Relaxed structures: Pm-3m TbHg(100) on C2/m Ga2O3(100)

5 cells of TbHg(100) on 4 of Ga2O3(100), with [02-1] along [021]; the film is strained by +4.1% and −0.6% in the plane and −2.0% along its normal. The learned potential PET-MAD placed the film on the substrate, for up to three pairs of terminations. DFT then relaxed up to 6 Å on each side of the interface, with the rest of the substrate held and the rest of the film rigid, and the same atoms of each slab alone.

The interface (64 Ga, 20 Hg, 96 O and 20 Tb atoms), relaxed in r2SCAN+rVV10:
200
Lattice="6.0793 5.807 0 -6.0793 5.807 0 0 0 50.4" pbc="T T F"
O -4.56 4.522 6.985
O -1.52 4.522 6.985
O 1.52 4.522 6.985
O 4.559 4.522 6.985
O -4.562 7.026 6.966
O -1.522 7.026 6.966
O 1.518 7.026 6.966
O 4.557 7.026 6.966
Ga -3.042 5.777 7.243
Ga -0.002 5.777 7.243
Ga 3.038 5.777 7.243
Ga -0.002 11.584 7.243
Ga -1.52 2.866 7.844
Ga 1.519 2.866 7.844
Ga -1.52 8.673 7.844
Ga 1.519 8.673 7.844
O 0 2.854 8.906
O -3.04 8.661 8.906
O 0 8.661 8.906
O 3.039 8.661 8.906
O -3.04 5.8 9.134
O 0 5.8 9.134
O 3.04 5.8 9.134
O 0 11.607 9.134
Ga -4.559 5.769 10.149
Ga -1.52 5.769 10.149
Ga 1.52 5.769 10.149
Ga 4.559 5.769 10.149
Ga -3.042 2.958 10.855
Ga -0.002 2.958 10.855
Ga 3.038 2.958 10.855
Ga -0.002 8.765 10.855
O -1.522 4.153 10.989
O 1.518 4.153 10.989
O -1.522 9.96 10.989
O 1.518 9.96 10.989
O -1.521 1.573 11.059
O 1.519 1.573 11.059
O -1.521 7.38 11.059
O 1.519 7.38 11.059
O 0 2.749 12.878
O -3.04 8.556 12.878
O 0 8.556 12.878
O 3.04 8.556 12.878
O 0 0.141 12.966
O -3.04 5.948 12.966
O 0 5.948 12.966
O 3.04 5.948 12.966
Ga -4.559 7.16 13.046
Ga -1.52 7.16 13.046
Ga 1.52 7.16 13.046
Ga 4.559 7.16 13.046
Ga -3.04 4.341 13.854
Ga 0 4.341 13.854
Ga 3.04 4.341 13.854
Ga 0 10.148 13.854
O -1.52 4.299 14.893
O 1.52 4.299 14.893
O -1.52 10.106 14.893
O 1.52 10.106 14.893
O -1.52 1.485 14.976
O 1.52 1.485 14.976
O -1.52 7.292 14.976
O 1.52 7.292 14.976
Ga 0 1.442 16.015
Ga -3.04 7.249 16.015
Ga 0 7.249 16.015
Ga 3.04 7.249 16.015
Ga -4.559 4.431 16.823
Ga -1.52 4.431 16.823
Ga 1.52 4.431 16.823
Ga 4.559 4.431 16.823
O -3.04 5.643 16.903
O 0 5.643 16.903
O 3.04 5.643 16.903
O 0 11.45 16.903
O -3.04 3.035 16.991
O 0 3.035 16.991
O 3.04 3.035 16.991
O 0 8.842 16.991
O -1.52 4.206 18.819
O 1.52 4.206 18.819
O -1.52 10.013 18.819
O 1.52 10.013 18.819
O -1.52 1.599 18.907
O 1.52 1.599 18.907
O -1.52 7.405 18.907
O 1.52 7.405 18.907
Ga 0 2.811 18.987
Ga -3.04 8.618 18.987
Ga 0 8.618 18.987
Ga 3.04 8.618 18.987
Ga -4.559 5.799 19.795
Ga -1.52 5.799 19.795
Ga 1.52 5.799 19.795
Ga 4.559 5.799 19.795
O -3.04 5.756 20.834
O 0 5.756 20.834
O 3.04 5.756 20.834
O 0 11.563 20.834
O -3.04 2.943 20.918
O 0 2.943 20.918
O 3.04 2.943 20.918
O 0 8.749 20.918
Ga -1.52 2.9 21.956
Ga 1.52 2.9 21.956
Ga -1.52 8.707 21.956
Ga 1.52 8.707 21.956
Ga 0 0.081 22.764
Ga -3.04 5.888 22.764
Ga 0 5.888 22.764
Ga 3.04 5.888 22.764
O -4.559 7.1 22.844
O -1.52 7.1 22.844
O 1.52 7.1 22.844
O 4.559 7.1 22.844
O -4.559 4.492 22.932
O -1.52 4.492 22.932
O 1.52 4.492 22.932
O 4.559 4.492 22.932
O -2.991 5.68 24.739
O -0.009 11.439 24.736
O -3.007 3.038 24.784
O 3.007 3.045 24.778
O -0.027 3.1 24.837
O 0.007 5.685 24.794
O 3.005 5.668 24.75
Ga -1.566 10.053 24.897
Ga 1.584 10.063 24.899
Ga -1.534 4.295 24.963
Ga 1.506 4.284 24.972
O 0.033 8.874 25.004
Ga -0.019 1.454 25.595
Ga -2.963 7.284 25.696
Ga 3.045 7.266 25.711
Ga 0.078 7.222 25.843
O -4.562 7.206 26.596
O 4.587 7.198 26.703
O 4.401 4.3 26.787
O -4.394 4.466 26.791
O -1.494 7.196 26.828
O -1.594 4.377 26.935
O 1.423 4.381 26.926
O 1.622 7.26 26.872
Ga -0.001 10.075 27.453
Ga -0.068 4.125 27.956
Ga 2.933 4.501 28.128
Ga -3.029 4.619 28.091
Ga 1.39 1.347 28.433
Ga 4.515 6.754 28.578
O -3.247 8.448 28.735
O 0.185 8.728 28.684
O 0.008 11.486 28.668
O -0.048 2.459 28.825
Ga -1.385 7.548 28.758
Ga 1.764 7.4 28.91
O -3.643 5.916 29.35
O -3.343 3.304 29.358
O -0.781 4.793 29.53
Tb 0.773 10.158 30.472
Tb -1.453 3.028 30.676
O -1.485 9.587 30.682
Tb 3.444 5.53 30.943
Tb -0.057 6.181 31.014
Tb -3.103 7.905 30.953
Hg 0.187 0.861 32.517
Hg 1.159 3.987 32.669
Hg -2.553 5.306 32.823
Hg 2.275 7.806 32.826
Hg -1.028 8.747 33.064
Tb -1.236 2.995 34.463
Tb 3.592 5.401 34.502
Tb 1.212 10.128 34.541
Tb -0.007 6.433 34.568
Tb -3.657 7.704 34.565
Hg -0.022 0.73 36.306
Hg 1.194 4.214 36.306
Hg -2.454 5.375 36.306
Hg 2.409 7.698 36.306
Hg -1.238 8.86 36.306
Tb -1.238 3.053 38.117
Tb 3.625 5.375 38.117
Tb -0.022 6.537 38.117
Tb -3.67 7.698 38.117
Tb 1.194 10.021 38.117
Hg -0.019 0.737 39.903
Hg 1.197 4.221 39.903
Hg -2.451 5.382 39.903
Hg 2.412 7.705 39.903
Hg -1.235 8.866 39.903
Tb -1.241 3.046 41.762
Tb 3.622 5.369 41.762
Tb -0.025 6.53 41.762
Tb -3.673 7.692 41.762
Tb 1.19 10.015 41.762
Hg -0.028 0.72 43.355
Hg 1.188 4.204 43.355
Hg -2.459 5.365 43.355
Hg 2.404 7.688 43.355
Hg -1.244 8.849 43.355

The strained slab of Pm-3m TbHg(100) alone (20 Hg and 20 Tb atoms), relaxed in r2SCAN+rVV10:
40
Lattice="6.0793 5.807 0 -6.0793 5.807 0 0 0 25.6" pbc="T T F"
Tb -1.204 3.032 6.72
Tb 3.661 5.355 6.72
Tb 0.014 6.516 6.72
Tb -3.635 7.677 6.718
Tb 1.228 9.999 6.721
Hg 0.014 0.71 8.151
Hg 1.229 4.192 8.151
Hg -2.419 5.356 8.151
Hg 2.445 7.678 8.154
Hg -1.204 8.838 8.151
Tb -1.204 3.03 10.159
Tb 3.66 5.352 10.159
Tb 0.011 6.514 10.159
Tb -3.636 7.676 10.159
Tb 1.228 9.999 10.159
Hg 0.011 0.707 11.939
Hg 1.227 4.191 11.939
Hg -2.421 5.352 11.939
Hg 2.443 7.675 11.939
Hg -1.205 8.836 11.939
Tb -1.205 3.029 13.75
Tb 3.659 5.352 13.75
Tb 0.011 6.513 13.75
Tb -3.637 7.675 13.75
Tb 1.227 9.998 13.75
Hg 0.014 0.713 15.536
Hg 1.23 4.197 15.536
Hg -2.418 5.359 15.536
Hg 2.446 7.682 15.536
Hg -1.202 8.843 15.536
Tb -1.208 3.023 17.396
Tb 3.655 5.346 17.396
Tb 0.008 6.507 17.396
Tb -3.64 7.669 17.396
Tb 1.224 9.992 17.396
Hg 0.006 0.697 18.988
Hg 1.222 4.181 18.988
Hg -2.426 5.342 18.988
Hg 2.437 7.665 18.988
Hg -1.21 8.826 18.988
